Relaxed point defects in Ga2ZnHfN4 (Pmn21)

Each is one defect in a periodic cell, named by the atoms that it adds and removes. Nearby atoms may have rearranged, and its site needn't be the most stable one. Unless it was free, the lattice is the bulk crystal's, which may come from another functional.

Mg in place of one Ga atom (Ga15Hf8MgN32Zn8, charge -1), relaxed in r2SCAN:
64
Lattice="6.508 5.7746 -5.2667 6.508 -5.7746 -5.2667 -6.508 5.7746 -5.2667" pbc="T T T"
N 6.516 4.735 -13.757
Ga 4.89 3.805 -13.173
Ga 8.13 3.805 -13.171
N 4.879 3.782 -11.221
N 8.139 3.794 -11.215
N 1.657 3.897 -11.234
N 1.628 9.571 -11.22
N 3.344 0.963 -11.137
N 6.531 1.029 -11.128
N 9.742 1.045 -11.121
N 3.256 6.822 -11.124
Mg 1.632 1.964 -10.557
Ga 4.88 1.952 -10.543
Ga 8.139 1.976 -10.529
Zn 0.019 4.789 -10.534
Hf 3.264 4.844 -10.539
Zn 6.501 4.782 -10.538
Ga 1.629 7.749 -10.544
N -1.628 1.99 -8.586
N 4.887 1.979 -8.581
N 8.126 1.981 -8.575
N -1.616 7.758 -8.581
N 1.618 7.759 -8.588
N 3.259 -1.026 -8.474
N 6.503 -1.031 -8.493
N 9.779 -1.017 -8.519
N 1.599 1.97 -8.498
N -0.001 4.746 -8.48
N 3.249 4.747 -8.474
N 6.504 4.724 -8.495
Ga 4.891 -1.97 -7.894
Ga 8.142 -1.948 -7.889
Hf -0.008 0.945 -7.903
Hf 6.504 0.94 -7.911
Zn 3.236 0.994 -7.901
Zn 9.767 0.988 -7.904
Ga -1.623 3.806 -7.908
Ga 1.617 3.786 -7.89
Ga 4.885 3.797 -7.898
Ga 8.128 3.806 -7.901
Hf 0.001 6.717 -7.91
Zn -3.252 6.758 -7.884
Zn 3.248 6.765 -7.899
N -1.621 3.784 -5.955
N 6.421 -4.796 -5.912
N 4.883 -1.982 -5.942
N 6.5 1.037 -5.864
N 1.631 3.798 -5.927
N 4.869 3.779 -5.948
N 0 1.024 -5.839
N 3.256 1.035 -5.836
Ga 4.876 -3.817 -5.279
Hf 3.258 -0.942 -5.29
Ga -1.632 1.972 -5.267
Ga 1.631 1.974 -5.254
Ga 4.873 1.97 -5.263
Hf -3.241 4.822 -5.27
Zn -0.002 4.791 -5.27
Hf 3.258 4.841 -5.297
Zn 6.501 4.799 -5.28
N -1.635 1.991 -3.317
N 1.625 1.995 -3.292
N 3.25 -1.037 -3.245
Hf -0.014 0.933 -2.657

Mg in place of one Ga atom (Ga15Hf8MgN32Zn8, charge +1), loosely relaxed in r2SCAN:
64
Lattice="6.508 5.7746 -5.2667 6.508 -5.7746 -5.2667 -6.508 5.7746 -5.2667" pbc="T T T"
N 6.49 4.728 -13.75
Zn 3.278 6.795 -13.154
Ga 4.865 3.791 -13.116
Ga 8.144 3.798 -13.148
N 1.212 3.405 -11.285
N 3.477 0.896 -11.16
N 4.786 3.782 -11.162
N 8.08 3.793 -11.205
N 1.659 9.502 -11.206
N 6.606 1.02 -11.114
N 9.915 1.063 -11.133
N 3.248 6.686 -11.099
Hf 3.039 4.678 -10.659
Ga 4.966 1.932 -10.521
Ga 8.222 1.977 -10.541
Zn 6.448 4.772 -10.456
Ga 1.67 7.673 -10.508
Zn 0.011 10.134 -10.409
Mg 1.924 1.74 -10.28
N -1.589 1.987 -8.615
N 4.91 1.995 -8.57
N 8.161 1.99 -8.588
N 3.22 4.704 -8.627
N 1.642 7.744 -8.564
N -1.592 7.775 -8.574
N 3.224 -1.02 -8.526
N 6.472 -1.024 -8.502
N 0.004 4.742 -8.492
N 9.723 -1.027 -8.396
N 6.503 4.8 -8.38
N 1.613 1.926 -8.341
Ga 8.059 -2.001 -7.995
Ga 4.842 -1.933 -7.898
Zn 3.311 0.945 -7.854
Hf 6.531 0.951 -7.927
Ga -1.61 3.799 -7.897
Ga 1.615 3.799 -7.887
Ga 4.861 3.833 -7.93
Ga 8.114 3.806 -7.884
Hf 0.018 6.713 -7.892
Zn 3.282 6.718 -7.929
Zn -3.227 6.766 -7.892
Hf -0.025 0.92 -7.829
N 6.839 -3.63 -6.139
N 4.744 -1.804 -5.956
N -1.568 3.694 -5.958
N 4.839 3.794 -5.954
N 6.524 1.035 -5.867
N 1.687 3.863 -5.936
N 0.002 0.982 -5.781
N 3.271 1.053 -5.84
Ga 1.651 2.004 -5.353
Ga 4.936 -3.586 -5.279
Zn 6.396 -0.921 -5.257
Ga 4.866 1.948 -5.259
Hf -3.178 4.749 -5.311
Zn 0.007 4.781 -5.282
Hf 3.141 -0.881 -5.212
Ga -1.643 1.892 -5.241
Hf 3.286 4.878 -5.205
N 1.677 1.988 -3.415
N -1.625 2.012 -3.308
N 3.251 -1.036 -3.169
Hf 0.057 1.078 -2.67

Mg in place of one Ga atom (Ga15Hf8MgN32Zn8, atomic moments summing to 0.6 μB), loosely relaxed in r2SCAN:
64
Lattice="6.508 5.7746 -5.2667 6.508 -5.7746 -5.2667 -6.508 5.7746 -5.2667" pbc="T T T"
N 6.495 4.704 -13.749
Ga 8.132 3.787 -13.159
Zn 3.278 6.787 -13.159
Ga 4.877 3.785 -13.134
N 1.293 3.519 -11.282
N 3.479 0.889 -11.154
N 4.792 3.776 -11.175
N 8.078 3.788 -11.208
N 1.63 9.51 -11.2
N 6.595 1.016 -11.116
N 9.868 1.063 -11.132
N 3.242 6.708 -11.099
Hf 3.062 4.701 -10.649
Ga 4.96 1.932 -10.523
Ga 8.211 1.973 -10.538
Zn 6.449 4.779 -10.468
Ga 1.646 7.697 -10.513
Zn -0.007 10.437 -10.509
Mg 1.916 1.743 -10.299
N -1.596 1.985 -8.612
N 4.908 1.985 -8.57
N 8.152 1.982 -8.582
N 3.224 4.702 -8.609
N 1.641 7.731 -8.567
N -1.6 7.758 -8.571
N 3.231 -1.038 -8.519
N 6.474 -1.032 -8.501
N 0.002 4.734 -8.482
N 9.739 -1.029 -8.423
N 1.628 1.925 -8.355
N 6.504 4.783 -8.411
Ga 8.077 -2.002 -7.996
Ga 4.851 -1.954 -7.886
Hf -0.018 0.907 -7.873
Hf 6.525 0.941 -7.92
Ga -1.616 3.789 -7.895
Ga 1.619 3.788 -7.881
Ga 4.87 3.824 -7.921
Ga 8.104 3.799 -7.875
Hf 0.014 6.708 -7.894
Zn 3.282 6.714 -7.922
Zn -3.239 6.758 -7.888
Zn 3.308 0.936 -7.846
N 6.89 -3.539 -6.12
N 4.844 3.777 -5.954
N 4.748 -1.837 -5.943
N 6.512 1.031 -5.865
N -1.582 3.696 -5.949
N 1.68 3.844 -5.926
N -0.005 0.983 -5.825
N 3.267 1.039 -5.826
Ga 4.981 -3.661 -5.295
Zn 6.393 -0.921 -5.25
Ga 1.635 1.982 -5.328
Ga 4.871 1.961 -5.256
Hf -3.203 4.743 -5.306
Zn 0.002 4.775 -5.28
Hf 3.147 -0.904 -5.214
Ga -1.635 1.888 -5.238
Hf 3.296 4.872 -5.227
N 1.654 1.968 -3.386
N -1.607 1.986 -3.296
N 3.246 -1.046 -3.169
Hf 0.045 1.041 -2.574
